Relaxed structures from a DFT study of interstitial H in amorphous In-Ga-Zn oxide (In:Ga:Zn = 1:3:2)

They can include metastable forms and reference structures, such as a clean host or a free molecule. Learned potentials proposed many of the starting structures, and made any amorphous part.

A periodic cell (Ga36HIn12O96Zn24, charge +1), relaxed in r2SCAN:
169
Lattice="12.8426 0 0 0 12.8426 0 0 0 12.8426" pbc="T T T"
O 8.365 11.767 0.036
In 2.176 3.089 0.13
O 7.095 1.326 0.287
Ga 5.963 2.806 0.318
Zn 10.092 7.709 0.345
O 6.345 9.916 0.349
Ga 10.165 12.114 0.286
O 4.081 8.556 0.397
In 8.884 2.559 0.494
Zn 0.065 5.84 0.501
In 3.449 6.426 0.458
Zn 12.041 2.829 0.711
O 7.323 3.996 0.714
O 0.742 12.059 0.733
O 10.421 3.817 0.978
O 1.55 6.917 1.144
O 2.238 1.277 1.246
O 4.409 2.97 1.227
O 0.669 4.103 1.322
O 11.277 6.529 1.321
O 9.704 9.332 1.331
In 4.357 10.514 1.332
Ga 7.19 12.634 1.338
In 7.315 5.978 1.361
Zn 0.747 8.533 1.438
Zn 7.83 9.564 1.754
O 5.369 12.476 1.879
Zn 4.093 1.162 2.013
O 6.704 7.88 1.995
O 10.763 11.965 1.994
Ga 10.486 5.151 2.261
O 4.137 5.752 2.29
O 12.651 9.863 2.425
Ga 1.028 11.296 2.397
O 8.898 1.432 2.452
Ga 10.839 10.121 2.495
O 2.597 10.362 2.512
Zn 1.022 1.599 2.748
O 11.896 1.915 2.691
O 7.763 11.42 2.661
O 8.786 5.604 2.812
Zn 5.007 4.039 2.872
Ga 10.578 0.706 2.971
Zn 0.629 4.835 3.123
O 6.277 2.516 3.33
O 5.128 9.771 3.261
O 1.116 12.65 3.628
Zn 6.021 11.434 3.72
O 3.474 1.701 3.832
O 11.513 4.729 3.78
Ga 3.253 6.16 3.821
Zn 5.862 7.92 3.798
Ga 8.031 2.216 3.91
O 1.442 6.376 3.924
O 1.107 3.126 4.042
O 6.288 5.403 4.177
O 10.133 10.033 4.171
Zn 8.919 11.571 4.425
Zn 12.037 2.949 4.548
O 3.745 4.468 4.548
In 3.367 9.754 4.478
Ga 8.104 5.237 4.555
Ga 2.613 0.128 4.678
O 10.237 0.17 4.656
O 3.968 7.603 4.744
O 4.457 12.29 4.67
O 8.857 3.561 4.846
In 5.405 1.325 4.872
O 11.8 7.565 4.937
Ga 0.782 7.618 5.132
O 1.386 9.348 5.108
Ga 2.618 3.058 5.169
Zn 10.999 5.843 5.358
O 7.227 11.382 5.354
O 7.506 1.327 5.486
O 6.959 8.332 5.454
Ga 10.859 9.018 5.497
O 9.127 6.353 5.619
Ga 5.365 4.646 5.692
O 2.467 11.485 5.882
O 2.295 1.34 6.043
O 4.911 2.864 6.21
Ga 6.492 9.916 6.245
O 4.66 10.029 6.23
Zn 11.134 0.285 6.376
Ga 0.824 10.745 6.423
O 12.019 2.236 6.461
Ga 8.297 7.674 6.575
O 7.008 4.689 6.694
O 1.493 7.011 6.727
Zn 3.48 7.249 6.712
O 11.992 9.882 6.651
Zn 8.089 3.035 6.752
O 1.834 3.698 6.821
O 9.577 8.958 6.84
Ga 4.154 11.747 6.76
O 11.984 5.095 6.851
O 5.379 0.279 7.001
O 4.49 5.611 7.033
O 12.832 12.392 7.045
Ga 1.043 2.004 7.208
In 7.571 12.699 7.156
O 9.604 12.319 7.317
Ga 11.356 3.57 7.675
Ga 5.306 1.953 7.818
Ga 0.531 5.869 7.819
Zn 10.217 10.6 7.781
O 7.023 10.593 7.888
O 9.549 3.506 8.007
Zn 3.233 4.403 8.067
O 7.13 1.891 8.216
O 7.429 7.545 8.224
O 1.27 10.138 8.228
In 6.3 5.769 8.316
O 3.864 8.241 8.333
Zn 12.567 8.929 8.363
O 3.706 11.518 8.547
Ga 3 9.825 8.724
O 1.075 1.427 8.944
O 4.147 2.875 8.886
O 12.38 7.13 8.865
O 1.809 5.308 9.031
In 0.15 12.247 9.131
O 12.08 3.692 9.33
O 11.519 10.381 9.306
In 7.037 9.266 9.464
Ga 9.144 4.125 9.693
O 4.767 5.813 9.716
O 11.532 0.865 9.908
O 7.477 5.029 9.971
Ga 4.282 7.596 10.046
O 5.352 0.689 10.129
O 8.502 0.191 10.185
Zn 7.125 1.669 10.221
Ga 12.802 2.274 10.209
O 10.018 5.631 10.292
Ga 11.588 6.562 10.432
O 8.832 10.021 10.384
Ga 4.253 2.105 10.543
O 3.593 9.71 10.473
In 4.448 11.696 10.565
Ga 9.974 1.155 10.732
Ga 1.822 5.723 10.788
O 5.965 8.075 10.814
Ga 10.6 9.732 10.768
O 6.35 10.874 10.832
O 8.939 2.721 10.904
Zn 8.405 6.415 11.015
O 1.099 12.032 10.986
Ga 8.006 11.555 11.071
Zn 5.709 5.027 11.191
O 2.836 7.238 11.166
O 5.663 3.08 11.344
O 10.862 8.038 11.346
O 0.1 5.838 11.419
O 2.873 1.592 11.559
O 0.291 2.422 12.002
O 2.859 4.759 12.008
Zn 2.577 9.069 11.958
O 11.156 11.016 12.026
Ga 0.175 10.985 12.195
H 6.372 10.341 12.272
Ga 2.129 0.1 12.508
O 0.786 9.319 12.459
O 3.573 11.728 12.524
O 10.277 1.04 12.601
O 8.225 7.186 12.674
O 5.592 6.195 12.774
Ga 5.905 8.091 12.769

A periodic cell (Ga36HIn12O96Zn24, charge +1), relaxed in HSE06:
169
Lattice="12.8426 0 0 0 12.8426 0 0 0 12.8426" pbc="T T T"
O 8.345 11.757 0.024
In 2.151 3.091 0.112
O 7.101 1.331 0.331
Ga 5.971 2.811 0.325
O 6.33 9.909 0.335
Ga 10.139 12.111 0.288
Zn 10.116 7.714 0.351
O 4.065 8.557 0.396
In 8.88 2.555 0.536
Zn 0.077 5.85 0.499
In 3.448 6.42 0.471
Zn 12.04 2.843 0.722
O 7.326 4.001 0.718
O 0.758 12.063 0.73
O 10.413 3.815 0.985
O 1.557 6.937 1.128
O 2.234 1.294 1.229
O 4.425 2.969 1.234
O 0.669 4.11 1.323
In 7.333 5.99 1.338
O 11.284 6.519 1.326
O 9.714 9.338 1.332
In 4.334 10.511 1.325
Ga 7.145 12.6 1.31
Zn 0.762 8.559 1.428
Zn 7.834 9.556 1.733
O 5.338 12.456 1.855
Zn 4.085 1.174 2.013
O 6.708 7.875 1.985
O 10.744 11.971 1.99
Ga 10.484 5.151 2.263
O 4.133 5.753 2.295
O 12.653 9.882 2.423
Ga 1.035 11.304 2.393
O 8.93 1.474 2.483
Ga 10.844 10.133 2.493
O 2.59 10.351 2.509
O 7.742 11.423 2.644
O 11.911 1.906 2.7
Zn 1.038 1.603 2.754
O 8.779 5.6 2.803
Zn 5.002 4.033 2.883
Ga 10.585 0.709 2.976
Zn 0.624 4.839 3.13
O 5.106 9.771 3.25
O 6.275 2.5 3.341
O 1.142 12.652 3.617
Zn 6.008 11.424 3.715
O 3.47 1.703 3.837
O 11.505 4.731 3.784
Ga 3.26 6.155 3.83
Zn 5.863 7.934 3.789
Ga 8.023 2.216 3.924
O 1.452 6.384 3.916
O 1.11 3.136 4.045
O 6.288 5.382 4.201
O 10.138 10.023 4.164
Zn 8.918 11.561 4.409
Zn 12.046 2.951 4.546
Ga 8.104 5.236 4.542
In 3.364 9.743 4.475
O 3.745 4.468 4.559
Ga 2.62 0.13 4.684
O 10.25 0.149 4.65
O 3.969 7.602 4.743
O 4.464 12.309 4.669
In 5.401 1.332 4.875
O 8.833 3.563 4.858
O 11.813 7.567 4.949
Ga 0.795 7.615 5.134
O 1.401 9.343 5.121
Ga 2.615 3.059 5.17
O 7.228 11.375 5.343
Zn 10.998 5.853 5.367
O 6.966 8.342 5.446
O 7.495 1.317 5.486
Ga 10.871 9.021 5.492
O 9.114 6.347 5.616
Ga 5.367 4.641 5.71
O 2.471 11.489 5.883
O 2.279 1.342 6.037
O 4.913 2.857 6.211
Ga 6.49 9.918 6.238
O 4.662 10.038 6.207
Zn 11.129 0.277 6.378
Ga 0.835 10.743 6.439
O 12.023 2.24 6.467
Ga 8.298 7.679 6.565
O 11.999 9.883 6.644
O 6.992 4.676 6.73
O 1.501 6.993 6.719
Zn 3.486 7.238 6.721
Zn 8.091 3.043 6.765
O 1.843 3.688 6.825
O 9.587 8.949 6.829
Ga 4.155 11.743 6.759
O 11.988 5.099 6.86
O 5.377 0.272 7.005
O 4.493 5.604 7.046
O 12.821 12.376 7.066
In 7.566 12.692 7.13
Ga 1.041 2.009 7.209
O 9.588 12.312 7.313
Ga 11.359 3.575 7.676
Ga 5.31 1.948 7.81
Ga 0.534 5.875 7.825
Zn 10.212 10.596 7.776
O 7.022 10.583 7.878
O 9.556 3.508 8.014
Zn 3.235 4.387 8.077
O 7.128 1.868 8.211
O 7.422 7.552 8.209
O 1.283 10.123 8.222
In 6.31 5.775 8.325
O 3.877 8.246 8.335
Zn 12.566 8.941 8.363
O 3.725 11.503 8.546
Ga 3.006 9.822 8.725
O 1.054 1.429 8.939
O 4.158 2.852 8.892
O 12.39 7.138 8.864
O 1.81 5.306 9.035
In 0.126 12.27 9.14
O 12.088 3.691 9.322
O 11.511 10.385 9.307
In 7.035 9.264 9.452
Ga 9.15 4.125 9.696
O 4.79 5.818 9.717
O 11.524 0.875 9.93
O 7.494 5.045 9.974
Ga 4.289 7.591 10.039
O 8.511 0.182 10.205
O 5.355 0.675 10.174
Zn 7.132 1.646 10.207
Ga 12.794 2.28 10.209
O 10.041 5.625 10.277
Ga 11.597 6.571 10.425
O 8.828 10.011 10.374
O 3.58 9.716 10.472
Ga 4.263 2.096 10.554
In 4.454 11.681 10.562
Ga 9.966 1.162 10.75
Ga 1.825 5.727 10.789
O 5.959 8.091 10.808
Ga 10.596 9.739 10.767
O 6.35 10.861 10.817
O 8.934 2.721 10.894
Zn 8.447 6.415 11.014
O 1.074 12.047 10.983
Ga 8.002 11.54 11.059
Zn 5.729 5.027 11.191
O 2.849 7.231 11.156
O 10.86 8.043 11.334
O 5.655 3.082 11.358
O 0.107 5.86 11.415
O 2.863 1.603 11.551
Zn 2.56 9.05 11.94
O 0.279 2.445 11.997
O 2.838 4.77 12.029
O 11.145 11.024 12.027
Ga 0.164 11.004 12.196
H 6.364 10.327 12.264
Ga 2.135 0.104 12.499
O 0.779 9.342 12.453
O 3.569 11.729 12.508
O 10.246 1.038 12.614
O 8.265 7.161 12.679
O 5.593 6.208 12.774
Ga 5.871 8.096 12.76

A periodic cell (Ga36HIn12O96Zn24, charge +1), relaxed in r2SCAN:
169
Lattice="12.8426 0 0 0 12.8426 0 0 0 12.8426" pbc="T T T"
In 1.981 3.162 0.014
O 7.063 1.426 0.216
O 8.343 11.878 0.209
Ga 5.918 2.884 0.271
Zn 10.132 7.778 0.34
O 4.022 8.684 0.311
Ga 10.15 12.143 0.295
In 3.422 6.589 0.352
O 6.407 9.921 0.377
In 8.85 2.603 0.471
Zn 0.044 5.894 0.457
Zn 11.946 2.809 0.669
O 0.769 12.157 0.706
O 10.373 3.876 0.907
O 7.219 4.039 1.008
O 1.532 6.975 1.078
O 2.301 1.42 1.212
O 0.572 4.136 1.277
O 11.296 6.581 1.319
In 4.497 10.611 1.273
In 7.349 6.149 1.375
Zn 0.734 8.583 1.394
O 9.73 9.378 1.359
Ga 7.28 0.054 1.553
O 4.651 3.084 1.556
Zn 7.803 9.631 1.731
O 5.397 12.564 1.9
O 10.884 11.966 1.962
Zn 4.113 1.241 2.088
H 4.068 4.723 2.073
Ga 10.497 5.184 2.215
O 3.961 5.693 2.201
O 8.942 1.325 2.284
O 6.941 7.897 2.326
O 12.716 9.912 2.423
Ga 1.09 11.355 2.352
Ga 10.897 10.144 2.491
O 2.681 10.478 2.463
O 11.92 1.951 2.643
Zn 1.057 1.661 2.711
O 7.784 11.5 2.748
Ga 10.638 0.706 2.843
Zn 6.083 3.61 2.832
O 8.814 5.56 2.819
Zn 0.627 4.874 3.075
O 5.13 9.838 3.276
O 6.676 1.845 3.37
O 1.143 12.717 3.587
O 11.533 4.762 3.728
Zn 6.011 11.5 3.705
O 1.464 6.413 3.848
O 3.541 1.723 3.916
Ga 3.265 6.106 3.882
Zn 5.887 8.081 3.871
O 1.11 3.172 4.008
O 6.409 4.957 4.148
Ga 8.429 1.807 4.175
O 10.276 10.216 4.21
In 3.364 9.816 4.438
Zn 8.887 11.557 4.443
Zn 12.02 3.002 4.518
Ga 8.242 5.062 4.544
O 9.983 0.489 4.564
Ga 2.605 0.175 4.699
O 3.733 4.515 4.663
O 4.01 7.6 4.674
O 4.436 12.29 4.737
O 11.804 7.594 4.811
O 9.038 3.418 4.857
In 5.491 1.254 4.996
Ga 2.615 3.085 5.146
Ga 0.788 7.633 5.071
O 1.407 9.358 5.086
Zn 11.012 5.886 5.292
O 7.189 11.454 5.369
O 6.934 8.327 5.539
Ga 10.879 9.019 5.451
O 9.122 6.29 5.613
Ga 5.375 4.576 5.72
O 7.583 1.362 5.801
O 2.424 11.515 5.883
O 2.228 1.396 6.04
O 4.653 10.037 6.239
Ga 6.492 9.956 6.231
O 4.967 2.82 6.268
Zn 11.069 0.403 6.358
O 11.978 2.273 6.424
Ga 0.789 10.755 6.397
O 1.49 6.978 6.646
Ga 8.314 7.636 6.568
O 12.017 9.806 6.646
O 7.027 4.667 6.736
Zn 3.479 7.255 6.652
Ga 4.133 11.759 6.748
O 1.809 3.771 6.814
O 11.956 5.121 6.789
O 9.587 8.937 6.764
Zn 8.065 3.007 6.864
O 4.549 5.656 7.017
O 12.722 12.366 6.981
O 5.383 0.263 7.081
Ga 1.012 2.101 7.208
O 9.629 12.287 7.217
In 7.584 12.661 7.3
Ga 11.305 3.624 7.637
Zn 10.273 10.587 7.695
Ga 0.548 5.826 7.76
O 7.156 10.576 7.834
Ga 5.322 1.934 7.913
Zn 3.264 4.454 8.037
O 9.532 3.484 8.075
O 1.2 10.208 8.24
In 6.322 5.794 8.333
O 7.515 7.526 8.252
O 3.743 8.285 8.259
O 7.123 1.848 8.391
Zn 12.555 8.915 8.384
O 3.647 11.578 8.529
Ga 2.941 9.889 8.688
O 12.394 7.101 8.823
O 1.034 1.414 8.897
O 4.12 2.913 8.877
O 1.854 5.373 8.992
In 0.119 12.256 9.074
O 12.213 3.742 9.196
O 11.442 10.354 9.29
In 7.098 9.3 9.43
O 4.733 5.87 9.681
O 11.46 0.901 9.825
Ga 9.066 4.087 9.75
Ga 4.202 7.654 9.943
O 7.457 5.069 10.039
Ga 12.745 2.28 10.134
O 5.284 0.787 10.237
Zn 7.139 1.428 10.327
O 10.042 5.567 10.28
O 8.512 0.001 10.371
Ga 11.59 6.544 10.386
O 3.547 9.741 10.422
O 6.311 10.953 10.542
In 4.429 11.726 10.539
Ga 4.201 2.23 10.564
Ga 1.814 5.763 10.745
O 5.901 8.116 10.663
O 8.743 9.898 10.658
Ga 9.947 1.074 10.77
Ga 10.555 9.739 10.785
O 8.887 2.661 10.941
O 1.063 12.098 10.946
Zn 8.495 6.457 11.004
O 2.794 7.301 11.121
Zn 5.672 5.22 11.217
O 10.881 8.024 11.309
O 5.468 3.303 11.422
O 0.097 5.821 11.382
Ga 7.834 11.399 11.361
O 2.775 1.691 11.509
O 0.174 2.461 11.932
Zn 2.513 9.183 11.907
O 2.835 4.823 12.016
O 11.131 11.06 12.008
Ga 0.147 11.084 12.175
O 0.734 9.404 12.432
Ga 2.155 0.169 12.489
Ga 5.819 8.341 12.523
O 3.575 11.802 12.485
O 10.338 1.075 12.621
O 8.318 7.185 12.674
O 5.601 6.424 12.791

A periodic cell (Ga36HIn12O96Zn24, charge +1), relaxed in HSE06:
169
Lattice="12.8426 0 0 0 12.8426 0 0 0 12.8426" pbc="T T T"
O 7.068 1.436 0.243
O 8.325 11.868 0.191
Ga 5.925 2.893 0.28
O 3.994 8.68 0.307
Ga 10.129 12.138 0.298
In 3.411 6.584 0.353
Zn 10.143 7.775 0.351
O 6.374 9.894 0.404
In 8.847 2.596 0.494
Zn 0.052 5.895 0.453
Zn 11.947 2.819 0.679
O 0.788 12.157 0.702
O 10.363 3.863 0.921
O 7.221 4.05 1.01
O 1.531 6.992 1.064
O 2.303 1.437 1.195
O 0.574 4.137 1.274
O 11.297 6.564 1.322
In 4.481 10.603 1.275
In 7.357 6.156 1.371
Zn 0.741 8.606 1.377
O 9.735 9.38 1.363
Ga 7.249 0.028 1.529
O 4.667 3.091 1.566
Zn 7.798 9.605 1.729
O 5.38 12.554 1.889
O 10.862 11.973 1.961
Zn 4.11 1.257 2.091
H 4.063 4.713 2.064
Ga 10.496 5.177 2.219
O 3.933 5.676 2.193
O 8.948 1.345 2.302
Ga 1.1 11.358 2.349
O 6.963 7.875 2.354
O 12.714 9.93 2.417
Ga 10.898 10.154 2.489
O 2.679 10.466 2.465
Zn 1.07 1.661 2.71
O 11.929 1.938 2.651
O 7.771 11.504 2.734
Ga 10.633 0.712 2.845
Zn 6.097 3.609 2.84
O 8.813 5.551 2.816
Zn 0.624 4.873 3.078
O 5.115 9.833 3.277
O 6.668 1.84 3.382
O 1.169 12.717 3.575
O 11.526 4.759 3.735
Zn 6.003 11.491 3.701
O 1.469 6.415 3.846
O 3.542 1.724 3.922
Ga 3.266 6.099 3.881
Zn 5.886 8.082 3.88
O 1.119 3.175 4.005
Ga 8.42 1.806 4.174
O 6.412 4.953 4.167
O 10.275 10.206 4.204
In 3.363 9.806 4.438
Zn 8.884 11.555 4.42
Zn 12.037 2.997 4.514
Ga 8.244 5.066 4.537
O 9.982 0.485 4.562
Ga 2.613 0.175 4.701
O 3.734 4.518 4.674
O 4.006 7.592 4.671
O 4.441 12.302 4.74
O 11.815 7.596 4.832
O 9.013 3.416 4.864
In 5.488 1.257 4.995
Ga 2.617 3.084 5.144
Ga 0.799 7.632 5.072
O 1.42 9.355 5.095
Zn 11.015 5.891 5.304
O 7.193 11.443 5.362
O 6.939 8.336 5.546
Ga 10.889 9.025 5.45
O 9.114 6.286 5.617
Ga 5.375 4.576 5.732
O 7.576 1.355 5.796
O 2.429 11.517 5.883
O 2.215 1.393 6.029
O 4.653 10.044 6.224
Ga 6.488 9.959 6.232
O 4.97 2.817 6.26
Zn 11.064 0.401 6.363
O 11.983 2.277 6.429
Ga 0.799 10.758 6.409
O 1.494 6.968 6.642
Ga 8.318 7.643 6.566
O 12.023 9.814 6.641
Zn 3.482 7.245 6.659
Ga 4.136 11.759 6.745
O 1.822 3.753 6.812
O 7.013 4.657 6.763
O 11.959 5.125 6.805
O 9.597 8.934 6.759
Zn 8.075 3.009 6.858
O 4.552 5.649 7.03
O 12.715 12.356 6.998
O 5.381 0.263 7.076
Ga 1.013 2.098 7.204
O 9.618 12.288 7.224
In 7.58 12.655 7.271
Ga 11.311 3.626 7.642
Zn 10.277 10.59 7.695
Ga 0.546 5.844 7.767
O 7.137 10.581 7.834
Ga 5.331 1.938 7.894
Zn 3.261 4.436 8.041
O 9.54 3.485 8.079
O 7.508 7.534 8.245
O 1.214 10.209 8.237
In 6.332 5.798 8.338
O 3.746 8.292 8.259
O 7.12 1.83 8.378
Zn 12.558 8.932 8.384
O 3.673 11.57 8.53
Ga 2.949 9.895 8.688
O 12.401 7.115 8.827
O 1.021 1.413 8.89
O 4.136 2.893 8.882
O 1.848 5.368 8.991
In 0.113 12.27 9.078
O 12.213 3.73 9.197
O 11.443 10.359 9.294
In 7.096 9.304 9.423
Ga 9.073 4.089 9.749
O 4.755 5.878 9.679
O 11.461 0.9 9.844
Ga 4.204 7.651 9.931
O 7.469 5.075 10.039
Ga 12.744 2.276 10.133
O 5.295 0.774 10.289
Zn 7.148 1.419 10.303
O 10.056 5.567 10.264
O 8.526 0.009 10.371
Ga 11.591 6.556 10.382
O 3.54 9.75 10.419
In 4.444 11.714 10.542
Ga 4.212 2.217 10.57
O 8.75 9.906 10.626
O 6.318 10.94 10.552
Ga 1.81 5.768 10.741
O 5.89 8.136 10.654
Ga 9.949 1.087 10.781
Ga 10.558 9.745 10.785
O 8.892 2.667 10.939
O 1.045 12.109 10.942
Zn 8.521 6.45 11.006
O 2.803 7.294 11.108
Zn 5.679 5.222 11.218
O 10.873 8.03 11.303
Ga 7.851 11.405 11.33
O 5.447 3.311 11.444
O 0.098 5.843 11.376
O 2.768 1.696 11.498
O 0.163 2.473 11.928
Zn 2.498 9.169 11.887
O 2.808 4.831 12.025
O 11.123 11.064 12.014
Ga 0.139 11.103 12.176
O 0.726 9.425 12.422
Ga 2.167 0.172 12.482
Ga 5.774 8.347 12.508
O 3.579 11.803 12.476
O 10.314 1.068 12.629
O 8.347 7.149 12.684
In 1.963 3.162 12.837
O 5.593 6.44 12.792

A periodic cell (Ga36HIn12O96Zn24, charge -1), relaxed in r2SCAN:
169
Lattice="12.8426 0 0 0 12.8426 0 0 0 12.8426" pbc="T T T"
In 8.835 2.812 0.167
In 2.241 3.111 0.192
O 8.346 11.907 0.168
O 7.116 1.542 0.298
O 4.016 8.679 0.313
O 6.41 9.925 0.331
Ga 10.159 12.199 0.262
Ga 5.869 2.923 0.411
Zn 10.13 7.72 0.367
Zn 0.101 5.797 0.483
In 3.486 6.531 0.457
Zn 12.041 2.766 0.696
O 0.731 12.071 0.704
O 10.432 3.691 1.118
O 1.549 6.952 1.084
O 2.216 1.254 1.268
O 4.265 2.977 1.274
O 0.667 4.075 1.33
O 11.323 6.494 1.302
O 9.735 9.379 1.285
In 4.504 10.587 1.283
O 6.804 4.175 1.375
In 7.269 6.18 1.387
Zn 0.659 8.523 1.366
Ga 7.345 0.047 1.507
Zn 7.804 9.601 1.718
O 5.471 12.589 1.924
O 10.803 12.005 1.954
Zn 4.101 1.184 2.062
Ga 10.509 5.136 2.259
O 4.203 5.847 2.274
O 6.95 7.934 2.346
O 8.773 1.287 2.431
O 12.672 9.877 2.401
Ga 1.065 11.308 2.359
Ga 10.853 10.165 2.452
O 2.682 10.481 2.479
O 11.882 1.889 2.733
O 7.798 11.446 2.704
Zn 1.012 1.581 2.764
Zn 5.262 4.16 2.79
O 8.846 5.67 2.778
Ga 10.526 0.712 2.954
Zn 0.644 4.816 3.13
O 5.13 9.82 3.273
O 6.214 2.384 3.361
O 1.08 12.626 3.643
Zn 6.035 11.479 3.686
O 11.538 4.727 3.791
Ga 3.298 6.148 3.81
O 3.433 1.669 3.869
Ga 7.98 2.182 3.878
O 1.476 6.372 3.879
Zn 5.853 7.983 3.873
O 1.113 3.117 4.053
O 10.19 10.07 4.15
O 6.316 5.337 4.236
In 3.373 9.805 4.447
Zn 8.913 11.564 4.382
Zn 12.033 2.93 4.533
O 3.763 4.475 4.549
Ga 8.149 5.232 4.451
O 10.214 0.185 4.649
Ga 2.574 0.117 4.694
O 8.858 3.537 4.739
O 3.965 7.629 4.73
O 4.427 12.269 4.704
In 5.374 1.295 4.925
O 11.809 7.547 4.884
Ga 0.795 7.601 5.086
O 1.392 9.335 5.074
Ga 2.647 3.052 5.159
O 7.216 11.427 5.334
Zn 11.001 5.837 5.354
Ga 10.876 9.003 5.448
O 7.518 1.355 5.518
O 6.96 8.341 5.492
O 9.117 6.293 5.628
Ga 5.371 4.612 5.716
O 2.446 11.457 5.886
O 2.283 1.33 6.066
O 4.87 2.843 6.247
Ga 6.515 9.945 6.217
Zn 11.144 0.289 6.344
O 4.682 10.036 6.252
O 12.049 2.229 6.444
Ga 0.797 10.723 6.393
Ga 8.305 7.65 6.553
O 11.995 9.84 6.63
Zn 8.104 2.997 6.682
O 1.484 6.992 6.686
Zn 3.472 7.266 6.664
O 1.873 3.714 6.825
O 6.973 4.585 6.772
O 12.002 5.094 6.839
O 9.603 8.919 6.793
Ga 4.145 11.75 6.75
O 5.377 0.272 7.024
O 4.508 5.65 7.017
O 12.811 12.363 7.004
In 7.599 12.688 7.133
Ga 1.066 2.043 7.224
O 9.638 12.344 7.328
Ga 11.385 3.558 7.649
Zn 10.169 10.588 7.734
Ga 0.55 5.862 7.81
O 7.215 10.575 7.801
Ga 5.333 1.949 7.856
O 9.573 3.498 7.897
Zn 3.278 4.43 8.081
O 7.168 1.802 8.21
O 7.44 7.538 8.188
In 6.321 5.772 8.327
O 3.709 8.29 8.284
O 1.183 10.188 8.251
Zn 12.494 8.921 8.374
O 3.648 11.581 8.53
Ga 2.925 9.899 8.731
O 1.107 1.397 8.932
O 4.198 2.909 8.917
O 12.379 7.108 8.855
O 1.834 5.33 9.029
In 0.191 12.227 9.081
O 12.173 3.638 9.268
O 11.387 10.31 9.294
In 7.093 9.282 9.395
Ga 9.086 4.053 9.578
O 4.723 5.817 9.671
O 11.569 0.807 9.872
O 7.472 4.982 9.932
Ga 4.173 7.584 9.928
Zn 7.224 1.361 10.15
O 5.364 0.767 10.206
Ga 12.824 2.226 10.212
O 10.071 5.475 10.268
O 8.546 12.739 10.327
Ga 11.569 6.522 10.414
O 3.467 9.809 10.47
O 6.296 10.934 10.51
Ga 4.303 2.211 10.613
O 8.924 2.532 10.645
O 5.829 8.154 10.596
In 4.425 11.737 10.566
Ga 9.984 0.975 10.677
O 8.716 9.843 10.667
Ga 1.814 5.725 10.797
Ga 10.527 9.696 10.81
O 1.096 12.052 10.967
O 2.785 7.281 11.117
Zn 5.678 5.174 11.206
Zn 8.528 5.989 11.327
O 0.085 5.789 11.4
O 10.914 8.003 11.351
Ga 7.817 11.349 11.351
O 5.545 3.286 11.484
O 2.878 1.646 11.559
Zn 2.491 9.107 11.934
O 0.311 2.402 12.002
O 11.113 11.072 11.984
O 2.847 4.825 12.056
Ga 0.131 11.029 12.161
H 8.39 4.461 12.312
O 0.689 9.339 12.406
Ga 2.132 0.14 12.509
Ga 5.79 8.363 12.452
O 3.611 11.823 12.534
O 10.281 1.122 12.554
O 5.606 6.465 12.694
O 8.312 7.19 12.704
